Relaxed structures: I4/mcm Ni2B(110) on Fm-3m PbS(100)

6 cells of Ni2B(110) on 5 of PbS(100), with [001] along [011]; the film is strained by +0.6% and +0.2% in the plane and −0.1% along its normal. The learned potential PET-MAD placed the film on the substrate, for up to three pairs of terminations. DFT then relaxed up to 6 Å on each side of the interface, with the rest of the substrate held and the rest of the film rigid, and the same atoms of each slab alone.

The interface (48 B, 96 Ni, 40 Pb and 40 S atoms), relaxed in r2SCAN+rVV10:
224
Lattice="4.2033 0 0 0 21.0166 0 0 0 50.4" pbc="T T F"
S 0.006 0.008 7.539
Pb 2.106 2.104 7.492
S 0.006 4.211 7.539
Pb 2.106 6.307 7.492
S 0.006 8.414 7.539
Pb 2.106 10.511 7.492
S 0.006 12.618 7.539
Pb 2.106 14.714 7.492
S 0.006 16.821 7.539
Pb 2.106 18.917 7.492
S 2.107 2.099 10.269
Pb 0.003 4.201 10.313
S 2.107 6.302 10.269
Pb 0.003 8.404 10.313
S 2.107 10.505 10.269
Pb 0.003 12.607 10.313
S 2.107 14.709 10.269
Pb 0.003 16.811 10.313
S 2.107 18.912 10.269
Pb 0.003 21.014 10.313
S 0 0 13.422
Pb 2.102 2.102 13.422
S 0 4.203 13.422
Pb 2.102 6.305 13.422
S 0 8.407 13.422
Pb 2.102 10.508 13.422
S 0 12.61 13.422
Pb 2.102 14.712 13.422
S 0 16.813 13.422
Pb 2.102 18.915 13.422
Pb 0 0 16.394
S 2.102 2.102 16.394
Pb 0 4.203 16.394
S 2.102 6.305 16.394
Pb 0 8.407 16.394
S 2.102 10.508 16.394
Pb 0 12.61 16.394
S 2.102 14.712 16.394
Pb 0 16.813 16.394
S 2.102 18.915 16.394
S 0 0 19.367
Pb 2.102 2.102 19.367
S 0 4.203 19.367
Pb 2.102 6.305 19.367
S 0 8.407 19.367
Pb 2.102 10.508 19.367
S 0 12.61 19.367
Pb 2.102 14.712 19.367
S 0 16.813 19.367
Pb 2.102 18.915 19.367
Pb 0 0 22.339
S 2.102 2.102 22.339
Pb 0 4.203 22.339
S 2.102 6.305 22.339
Pb 0 8.407 22.339
S 2.102 10.508 22.339
Pb 0 12.61 22.339
S 2.102 14.712 22.339
Pb 0 16.813 22.339
S 2.102 18.915 22.339
S 4.179 8.305 25.147
S 0.009 12.504 25.146
Pb 2.11 2.185 25.193
S 0.001 4.11 25.153
Pb 2.055 6.389 25.18
Pb 2.109 10.594 25.212
Pb 2.083 14.821 25.215
S 0.002 16.728 25.155
Pb 2.061 19.018 25.194
S 4.186 20.938 25.159
Pb 3.918 18.406 28.144
Pb 0.165 1.625 28.231
Pb 3.919 5.66 28.17
Pb 0.163 9.697 28.237
Pb 3.909 13.952 28.154
S 1.972 3.724 28.53
S 1.953 7.646 28.535
S 2.167 11.75 28.679
S 2.101 16.197 28.7
S 2.151 20.644 28.678
Ni 2.938 0.925 30.388
Ni 2.991 3.299 30.397
Ni 0.915 4.482 30.364
Ni 0.928 6.874 30.374
Ni 3.006 8.059 30.389
Ni 2.935 10.44 30.39
Ni 0.85 11.559 30.408
Ni 2.925 15.017 30.413
Ni 2.931 17.365 30.405
Ni 0.851 20.822 30.412
Ni 0.862 13.855 30.496
Ni 0.864 18.527 30.491
Ni 3.041 5.678 31.343
Ni 0.835 2.159 31.368
Ni 0.839 9.2 31.366
Ni 2.972 12.716 31.412
Ni 0.866 16.192 31.414
Ni 2.973 19.665 31.408
B 4.038 3.926 32.048
B 4.04 7.434 32.048
B 1.874 0.418 32.079
B 4.028 0.42 32.071
B 1.948 3.921 32.053
B 1.956 7.443 32.052
B 1.871 10.944 32.077
B 4.031 10.941 32.068
B 1.956 14.441 32.112
B 3.983 14.454 32.068
B 1.957 17.938 32.107
B 3.986 17.927 32.066
Ni 2.949 2.154 32.598
Ni 0.918 5.681 32.578
Ni 2.951 9.209 32.596
Ni 0.865 12.693 32.658
Ni 2.967 16.191 32.665
Ni 0.865 19.684 32.657
Ni 0.857 1.01 33.793
Ni 0.877 3.355 33.764
Ni 2.982 4.506 33.765
Ni 2.983 6.854 33.764
Ni 0.878 8.006 33.764
Ni 0.858 10.35 33.791
Ni 2.962 11.51 33.777
Ni 2.971 13.854 33.809
Ni 0.866 15.015 33.787
Ni 0.867 17.363 33.786
Ni 2.972 18.523 33.808
Ni 2.962 20.867 33.778
Ni 2.97 2.183 34.948
Ni 0.872 5.68 34.94
Ni 2.97 9.178 34.947
Ni 0.869 12.684 34.972
Ni 2.971 16.189 34.975
Ni 0.869 19.692 34.972
B 1.921 0.426 35.518
B 4.022 0.426 35.516
B 1.921 3.929 35.516
B 4.023 3.929 35.518
B 1.921 7.432 35.518
B 4.022 7.431 35.516
B 1.921 10.934 35.516
B 4.023 10.934 35.518
B 1.921 14.437 35.518
B 4.022 14.437 35.516
B 1.921 17.94 35.516
B 4.023 17.94 35.518
Ni 0.869 2.178 36.083
Ni 2.971 5.681 36.083
Ni 0.869 9.184 36.083
Ni 2.971 12.686 36.083
Ni 0.869 16.189 36.083
Ni 2.971 19.692 36.083
Ni 2.974 0.996 37.255
Ni 2.97 3.359 37.255
Ni 0.872 4.499 37.255
Ni 0.868 6.862 37.255
Ni 2.974 8.001 37.255
Ni 2.97 10.365 37.255
Ni 0.872 11.504 37.255
Ni 0.868 13.867 37.255
Ni 2.974 15.007 37.255
Ni 2.97 17.37 37.255
Ni 0.872 18.51 37.255
Ni 0.868 20.873 37.255
Ni 0.869 2.178 38.428
Ni 2.971 5.681 38.428
Ni 0.869 9.184 38.428
Ni 2.971 12.686 38.428
Ni 0.869 16.189 38.428
Ni 2.971 19.692 38.428
B 1.918 0.428 38.985
B 4.021 0.427 38.986
B 1.919 3.93 38.986
B 4.02 3.93 38.985
B 1.918 7.433 38.985
B 4.021 7.433 38.986
B 1.919 10.935 38.986
B 4.02 10.936 38.985
B 1.918 14.439 38.985
B 4.021 14.438 38.986
B 1.919 17.941 38.986
B 4.02 17.941 38.985
Ni 2.97 2.181 39.564
Ni 0.869 5.684 39.564
Ni 2.97 9.187 39.564
Ni 0.869 12.689 39.564
Ni 2.97 16.192 39.564
Ni 0.869 19.695 39.564
Ni 0.866 0.997 40.705
Ni 0.866 3.36 40.7
Ni 2.967 4.5 40.705
Ni 2.967 6.863 40.7
Ni 0.866 8.003 40.705
Ni 0.866 10.366 40.7
Ni 2.967 11.505 40.705
Ni 2.967 13.869 40.7
Ni 0.866 15.008 40.705
Ni 0.866 17.371 40.7
Ni 2.967 18.511 40.705
Ni 2.967 20.874 40.7
Ni 2.968 2.183 41.955
Ni 0.866 5.686 41.955
Ni 2.968 9.188 41.955
Ni 0.866 12.691 41.955
Ni 2.968 16.194 41.955
Ni 0.866 19.697 41.955
B 1.925 0.428 42.436
B 4.011 0.43 42.435
B 1.909 3.932 42.435
B 4.027 3.931 42.436
B 1.925 7.434 42.436
B 4.011 7.435 42.435
B 1.909 10.938 42.435
B 4.027 10.937 42.436
B 1.925 14.439 42.436
B 4.011 14.441 42.435
B 1.909 17.944 42.435
B 4.027 17.942 42.436
Ni 0.866 2.176 42.925
Ni 2.968 5.679 42.925
Ni 0.866 9.181 42.925
Ni 2.968 12.684 42.925
Ni 0.866 16.187 42.925
Ni 2.968 19.69 42.925

The strained slab of I4/mcm Ni2B(110) alone (48 B and 96 Ni atoms), relaxed in r2SCAN+rVV10:
144
Lattice="4.2033 0 0 0 21.0166 0 0 0 25.6" pbc="T T F"
Ni 2.966 0.982 6.565
Ni 2.966 3.358 6.565
Ni 0.864 4.485 6.565
Ni 0.865 6.861 6.565
Ni 2.966 7.988 6.565
Ni 2.966 10.364 6.565
Ni 0.864 11.491 6.565
Ni 0.865 13.867 6.565
Ni 2.966 14.993 6.565
Ni 2.966 17.37 6.565
Ni 0.864 18.496 6.565
Ni 0.865 20.872 6.565
Ni 0.865 2.17 7.477
Ni 2.966 5.673 7.477
Ni 0.865 9.176 7.477
Ni 2.966 12.678 7.477
Ni 0.865 16.181 7.477
Ni 2.966 19.684 7.477
B 1.916 0.419 8.169
B 4.017 0.419 8.169
B 1.915 3.922 8.169
B 4.017 3.921 8.169
B 1.916 7.424 8.169
B 4.017 7.425 8.169
B 1.915 10.927 8.169
B 4.017 10.927 8.169
B 1.916 14.43 8.169
B 4.017 14.43 8.169
B 1.915 17.933 8.169
B 4.017 17.933 8.169
Ni 2.966 2.171 8.761
Ni 0.865 5.673 8.761
Ni 2.966 9.176 8.761
Ni 0.865 12.679 8.761
Ni 2.966 16.181 8.761
Ni 0.865 19.684 8.761
Ni 0.865 0.997 9.886
Ni 0.865 3.343 9.885
Ni 2.967 4.5 9.886
Ni 2.967 6.846 9.885
Ni 0.865 8.002 9.886
Ni 0.865 10.349 9.885
Ni 2.967 11.505 9.886
Ni 2.967 13.852 9.885
Ni 0.865 15.008 9.886
Ni 0.865 17.354 9.885
Ni 2.967 18.511 9.886
Ni 2.967 20.857 9.885
Ni 2.966 2.17 11.08
Ni 0.865 5.673 11.08
Ni 2.966 9.175 11.08
Ni 0.865 12.678 11.08
Ni 2.966 16.181 11.08
Ni 0.865 19.684 11.08
B 1.917 0.418 11.624
B 4.018 0.418 11.623
B 1.916 3.921 11.623
B 4.018 3.921 11.624
B 1.917 7.424 11.624
B 4.018 7.424 11.623
B 1.916 10.927 11.623
B 4.018 10.927 11.624
B 1.917 14.429 11.624
B 4.018 14.429 11.623
B 1.916 17.932 11.623
B 4.018 17.932 11.624
Ni 0.865 2.17 12.189
Ni 2.966 5.673 12.189
Ni 0.865 9.176 12.189
Ni 2.966 12.679 12.189
Ni 0.865 16.181 12.189
Ni 2.966 19.684 12.189
Ni 2.969 0.988 13.362
Ni 2.966 3.351 13.362
Ni 0.868 4.491 13.362
Ni 0.864 6.854 13.362
Ni 2.969 7.994 13.362
Ni 2.966 10.357 13.362
Ni 0.868 11.496 13.362
Ni 0.864 13.86 13.362
Ni 2.969 14.999 13.362
Ni 2.966 17.362 13.362
Ni 0.868 18.502 13.362
Ni 0.864 20.865 13.362
Ni 0.865 2.17 14.534
Ni 2.967 5.673 14.534
Ni 0.865 9.176 14.534
Ni 2.967 12.679 14.534
Ni 0.865 16.181 14.534
Ni 2.967 19.684 14.534
B 1.914 0.42 15.092
B 4.016 0.419 15.092
B 1.915 3.922 15.092
B 4.016 3.923 15.092
B 1.914 7.425 15.092
B 4.016 7.425 15.092
B 1.915 10.928 15.092
B 4.016 10.928 15.092
B 1.914 14.431 15.092
B 4.016 14.43 15.092
B 1.915 17.933 15.092
B 4.016 17.934 15.092
Ni 2.966 2.173 15.671
Ni 0.865 5.676 15.671
Ni 2.966 9.179 15.671
Ni 0.865 12.682 15.671
Ni 2.966 16.184 15.671
Ni 0.865 19.687 15.671
Ni 0.861 0.989 16.811
Ni 0.862 3.353 16.807
Ni 2.963 4.492 16.811
Ni 2.963 6.855 16.807
Ni 0.861 7.995 16.811
Ni 0.862 10.358 16.807
Ni 2.963 11.498 16.811
Ni 2.963 13.861 16.807
Ni 0.861 15.001 16.811
Ni 0.862 17.363 16.807
Ni 2.963 18.503 16.811
Ni 2.963 20.866 16.807
Ni 2.963 2.175 18.062
Ni 0.862 5.678 18.062
Ni 2.963 9.181 18.062
Ni 0.862 12.684 18.062
Ni 2.963 16.186 18.062
Ni 0.862 19.689 18.062
B 1.921 0.421 18.542
B 4.007 0.422 18.542
B 1.905 3.925 18.542
B 4.022 3.923 18.542
B 1.921 7.426 18.542
B 4.007 7.428 18.542
B 1.905 10.93 18.542
B 4.022 10.929 18.542
B 1.921 14.432 18.542
B 4.007 14.433 18.542
B 1.905 17.936 18.542
B 4.022 17.934 18.542
Ni 0.862 2.168 19.032
Ni 2.963 5.671 19.032
Ni 0.862 9.174 19.032
Ni 2.963 12.677 19.032
Ni 0.862 16.179 19.032
Ni 2.963 19.682 19.032

The interface (48 B, 96 Ni, 40 Pb and 40 S atoms), relaxed in r2SCAN+rVV10:
224
Lattice="4.2033 0 0 0 21.0166 0 0 0 50.4" pbc="T T F"
Pb 2.106 2.104 7.446
Pb 2.106 6.307 7.446
Pb 2.106 10.511 7.446
Pb 2.106 14.714 7.446
Pb 2.106 18.917 7.446
S 0.006 0.008 7.493
S 0.006 4.211 7.493
S 0.006 8.414 7.493
S 0.006 12.618 7.493
S 0.006 16.821 7.493
S 2.107 2.099 10.224
S 2.107 6.302 10.224
S 2.107 10.505 10.224
S 2.107 14.709 10.224
S 2.107 18.912 10.224
Pb 0.003 4.201 10.267
Pb 0.003 8.404 10.267
Pb 0.003 12.607 10.267
Pb 0.003 16.811 10.267
Pb 0.003 21.014 10.267
S 0 0 13.376
Pb 2.102 2.102 13.376
S 0 4.203 13.376
Pb 2.102 6.305 13.376
S 0 8.407 13.376
Pb 2.102 10.508 13.376
S 0 12.61 13.376
Pb 2.102 14.712 13.376
S 0 16.813 13.376
Pb 2.102 18.915 13.376
Pb 0 0 16.349
S 2.102 2.102 16.349
Pb 0 4.203 16.349
S 2.102 6.305 16.349
Pb 0 8.407 16.349
S 2.102 10.508 16.349
Pb 0 12.61 16.349
S 2.102 14.712 16.349
Pb 0 16.813 16.349
S 2.102 18.915 16.349
S 0 0 19.321
Pb 2.102 2.102 19.321
S 0 4.203 19.321
Pb 2.102 6.305 19.321
S 0 8.407 19.321
Pb 2.102 10.508 19.321
S 0 12.61 19.321
Pb 2.102 14.712 19.321
S 0 16.813 19.321
Pb 2.102 18.915 19.321
Pb 0 0 22.293
S 2.102 2.102 22.293
Pb 0 4.203 22.293
S 2.102 6.305 22.293
Pb 0 8.407 22.293
S 2.102 10.508 22.293
Pb 0 12.61 22.293
S 2.102 14.712 22.293
Pb 0 16.813 22.293
S 2.102 18.915 22.293
S 4.19 0.01 25.157
Pb 2.089 2.096 25.194
S 4.19 4.19 25.157
Pb 2.069 6.281 25.206
S 0.002 8.382 25.166
S 0 16.837 25.167
Pb 2.068 18.928 25.207
Pb 2.114 10.512 25.261
S 4.192 12.611 25.275
Pb 2.115 14.7 25.261
Pb 4.102 0.102 28.202
S 2.059 2.079 28.242
Pb 4.1 4.06 28.202
Pb 0.071 8.105 28.184
Pb 0.071 17.073 28.185
S 1.989 6.002 28.256
S 2.186 9.998 28.3
S 2.186 15.177 28.299
S 1.99 19.174 28.255
Pb 3.21 12.588 28.625
Ni 2.916 2.076 30.332
Ni 1.039 5.679 30.317
Ni 2.921 9.246 30.333
Ni 2.921 15.923 30.334
Ni 1.04 19.49 30.318
Ni 0.876 12.584 30.47
B 1.916 0.312 31.024
B 4.136 0.312 30.98
B 1.914 3.839 31.024
B 4.138 3.839 30.98
B 2.071 7.355 31.022
B 3.962 7.357 30.985
B 1.819 10.838 31.029
B 4.143 10.823 31.037
B 1.819 14.33 31.029
B 4.142 14.344 31.036
B 2.071 17.813 31.022
B 3.963 17.811 30.986
Ni 0.843 2.075 31.49
Ni 3.108 5.553 31.472
Ni 0.843 9.025 31.485
Ni 2.967 12.583 31.494
Ni 0.842 16.142 31.485
Ni 3.109 19.614 31.472
Ni 0.915 6.77 32.64
Ni 0.915 18.397 32.64
Ni 3.017 0.897 32.652
Ni 3.017 3.253 32.651
Ni 0.921 4.429 32.701
Ni 3.009 7.938 32.726
Ni 2.986 10.274 32.657
Ni 2.986 14.893 32.657
Ni 3.009 17.228 32.726
Ni 0.921 20.738 32.7
Ni 0.886 11.416 32.767
Ni 0.886 13.75 32.767
Ni 0.915 2.075 33.843
Ni 3.008 5.585 33.84
Ni 3.008 19.581 33.84
Ni 0.905 9.083 33.855
Ni 3.002 12.583 33.869
Ni 0.905 16.083 33.855
B 1.973 0.325 34.416
B 4.053 0.323 34.421
B 1.973 3.825 34.417
B 4.052 3.827 34.42
B 1.94 7.326 34.422
B 4.076 7.325 34.425
B 1.971 10.827 34.442
B 4.033 10.825 34.441
B 1.971 14.34 34.442
B 4.033 14.341 34.442
B 1.94 17.841 34.422
B 4.076 17.841 34.425
Ni 3.015 2.075 34.982
Ni 0.907 5.577 34.986
Ni 3.006 9.077 34.996
Ni 0.901 12.583 35.015
Ni 3.006 16.09 34.996
Ni 0.907 19.59 34.986
Ni 0.907 0.893 36.16
Ni 0.904 3.257 36.16
Ni 3.009 4.396 36.16
Ni 3.005 6.759 36.16
Ni 0.907 7.899 36.16
Ni 0.904 10.262 36.16
Ni 3.009 11.402 36.16
Ni 3.005 13.765 36.16
Ni 0.907 14.904 36.16
Ni 0.904 17.268 36.16
Ni 3.009 18.407 36.16
Ni 3.005 20.77 36.16
Ni 3.006 2.076 37.332
Ni 0.905 5.578 37.332
Ni 3.006 9.081 37.332
Ni 0.905 12.584 37.332
Ni 3.006 16.087 37.332
Ni 0.905 19.59 37.332
B 1.956 0.324 37.899
B 4.058 0.324 37.898
B 1.956 3.826 37.898
B 4.058 3.826 37.899
B 1.956 7.329 37.899
B 4.058 7.329 37.898
B 1.956 10.832 37.898
B 4.058 10.832 37.899
B 1.956 14.335 37.899
B 4.058 14.335 37.898
B 1.956 17.837 37.898
B 4.058 17.837 37.899
Ni 0.904 2.076 38.464
Ni 3.006 5.578 38.464
Ni 0.904 9.081 38.464
Ni 3.006 12.584 38.464
Ni 0.904 16.087 38.464
Ni 3.006 19.589 38.464
Ni 3.008 0.897 39.637
Ni 3.008 3.254 39.636
Ni 0.906 4.4 39.637
Ni 0.906 6.757 39.636
Ni 3.008 7.903 39.637
Ni 3.008 10.26 39.636
Ni 0.906 11.406 39.637
Ni 0.906 13.762 39.636
Ni 3.008 14.909 39.637
Ni 3.008 17.265 39.636
Ni 0.906 18.411 39.637
Ni 0.906 20.768 39.636
Ni 0.906 2.076 40.768
Ni 3.007 5.579 40.768
Ni 0.906 9.082 40.768
Ni 3.007 12.584 40.768
Ni 0.906 16.087 40.768
Ni 3.007 19.59 40.768
B 1.954 0.324 41.368
B 4.056 0.324 41.367
B 1.955 3.827 41.367
B 4.056 3.827 41.368
B 1.954 7.33 41.368
B 4.056 7.329 41.367
B 1.955 10.832 41.367
B 4.056 10.832 41.368
B 1.954 14.335 41.368
B 4.056 14.335 41.367
B 1.955 17.838 41.367
B 4.056 17.838 41.368
Ni 3.006 2.076 42.029
Ni 0.905 5.579 42.029
Ni 3.006 9.081 42.029
Ni 0.905 12.584 42.029
Ni 3.006 16.087 42.029
Ni 0.905 19.59 42.029
Ni 0.902 0.896 42.962
Ni 0.903 3.258 42.961
Ni 3.004 4.398 42.962
Ni 3.005 6.76 42.961
Ni 0.902 7.901 42.962
Ni 0.903 10.263 42.961
Ni 3.004 11.404 42.962
Ni 3.005 13.766 42.961
Ni 0.902 14.907 42.962
Ni 0.903 17.269 42.961
Ni 3.004 18.409 42.962
Ni 3.005 20.771 42.961

The strained slab of I4/mcm Ni2B(110) alone (48 B and 96 Ni atoms), relaxed in r2SCAN+rVV10:
144
Lattice="4.2033 0 0 0 21.0166 0 0 0 25.6" pbc="T T F"
Ni 3.006 2.03 6.549
Ni 0.905 5.534 6.549
Ni 3.006 9.04 6.549
Ni 0.905 12.545 6.548
Ni 3.006 16.047 6.548
Ni 0.905 19.546 6.548
B 1.868 0.341 7.068
B 4.146 0.34 7.068
B 2.044 3.842 7.068
B 3.969 3.843 7.067
B 1.871 7.345 7.067
B 4.143 7.345 7.067
B 2.038 10.847 7.067
B 3.975 10.848 7.067
B 1.874 14.351 7.067
B 4.14 14.35 7.067
B 2.041 17.854 7.068
B 3.972 17.854 7.067
Ni 0.905 2.136 7.536
Ni 3.006 5.637 7.536
Ni 0.905 9.137 7.537
Ni 3.007 12.638 7.537
Ni 0.905 16.142 7.536
Ni 3.006 19.648 7.536
Ni 3.007 0.886 8.753
Ni 3.007 3.238 8.798
Ni 0.906 4.388 8.753
Ni 0.906 6.741 8.796
Ni 3.007 7.892 8.754
Ni 3.007 10.244 8.796
Ni 0.905 11.395 8.754
Ni 0.906 13.747 8.796
Ni 3.007 14.898 8.754
Ni 3.007 17.249 8.797
Ni 0.906 18.4 8.754
Ni 0.906 20.751 8.797
Ni 0.906 2.066 9.916
Ni 3.008 5.569 9.916
Ni 0.906 9.072 9.916
Ni 3.007 12.575 9.916
Ni 0.905 16.078 9.916
Ni 3.007 19.58 9.916
B 1.968 0.322 10.5
B 4.047 0.322 10.5
B 1.945 3.824 10.5
B 4.07 3.824 10.5
B 1.967 7.327 10.5
B 4.048 7.327 10.5
B 1.946 10.83 10.5
B 4.069 10.83 10.499
B 1.967 14.333 10.499
B 4.048 14.333 10.5
B 1.946 17.836 10.5
B 4.069 17.835 10.499
Ni 3.008 2.072 11.07
Ni 0.906 5.575 11.07
Ni 3.008 9.078 11.07
Ni 0.906 12.58 11.07
Ni 3.007 16.083 11.07
Ni 0.906 19.586 11.07
Ni 0.908 0.889 12.234
Ni 0.905 3.252 12.234
Ni 3.01 4.391 12.234
Ni 3.006 6.755 12.234
Ni 0.908 7.894 12.234
Ni 0.905 10.257 12.234
Ni 3.01 11.397 12.234
Ni 3.006 13.76 12.234
Ni 0.908 14.9 12.234
Ni 0.905 17.263 12.234
Ni 3.01 18.402 12.234
Ni 3.006 20.766 12.234
Ni 3.007 2.071 13.406
Ni 0.906 5.574 13.406
Ni 3.007 9.076 13.406
Ni 0.906 12.579 13.406
Ni 3.007 16.082 13.406
Ni 0.906 19.585 13.406
B 1.957 0.319 13.973
B 4.059 0.319 13.972
B 1.957 3.822 13.972
B 4.059 3.822 13.973
B 1.957 7.324 13.973
B 4.059 7.324 13.972
B 1.957 10.827 13.972
B 4.059 10.827 13.973
B 1.957 14.33 13.973
B 4.059 14.33 13.972
B 1.957 17.833 13.972
B 4.059 17.833 13.973
Ni 0.905 2.071 14.538
Ni 3.007 5.574 14.538
Ni 0.905 9.076 14.538
Ni 3.007 12.579 14.538
Ni 0.905 16.082 14.538
Ni 3.007 19.585 14.538
Ni 3.009 0.893 15.711
Ni 3.009 3.249 15.71
Ni 0.907 4.396 15.711
Ni 0.907 6.752 15.71
Ni 3.009 7.898 15.711
Ni 3.009 10.255 15.71
Ni 0.907 11.401 15.711
Ni 0.907 13.758 15.71
Ni 3.009 14.904 15.711
Ni 3.009 17.26 15.71
Ni 0.907 18.407 15.711
Ni 0.907 20.763 15.71
Ni 0.907 2.071 16.842
Ni 3.008 5.574 16.842
Ni 0.907 9.077 16.842
Ni 3.008 12.58 16.842
Ni 0.907 16.082 16.842
Ni 3.008 19.585 16.842
B 1.955 0.319 17.442
B 4.058 0.319 17.441
B 1.956 3.822 17.441
B 4.057 3.822 17.442
B 1.955 7.325 17.442
B 4.058 7.325 17.441
B 1.956 10.827 17.441
B 4.057 10.828 17.442
B 1.955 14.33 17.442
B 4.058 14.33 17.441
B 1.956 17.833 17.441
B 4.057 17.833 17.442
Ni 3.007 2.071 18.103
Ni 0.905 5.574 18.103
Ni 3.007 9.077 18.103
Ni 0.905 12.579 18.103
Ni 3.007 16.082 18.103
Ni 0.905 19.585 18.103
Ni 0.903 0.891 19.036
Ni 0.904 3.253 19.035
Ni 3.005 4.394 19.036
Ni 3.006 6.756 19.035
Ni 0.903 7.896 19.036
Ni 0.904 10.258 19.035
Ni 3.005 11.399 19.036
Ni 3.006 13.761 19.035
Ni 0.903 14.902 19.036
Ni 0.904 17.264 19.035
Ni 3.005 18.405 19.036
Ni 3.006 20.767 19.035
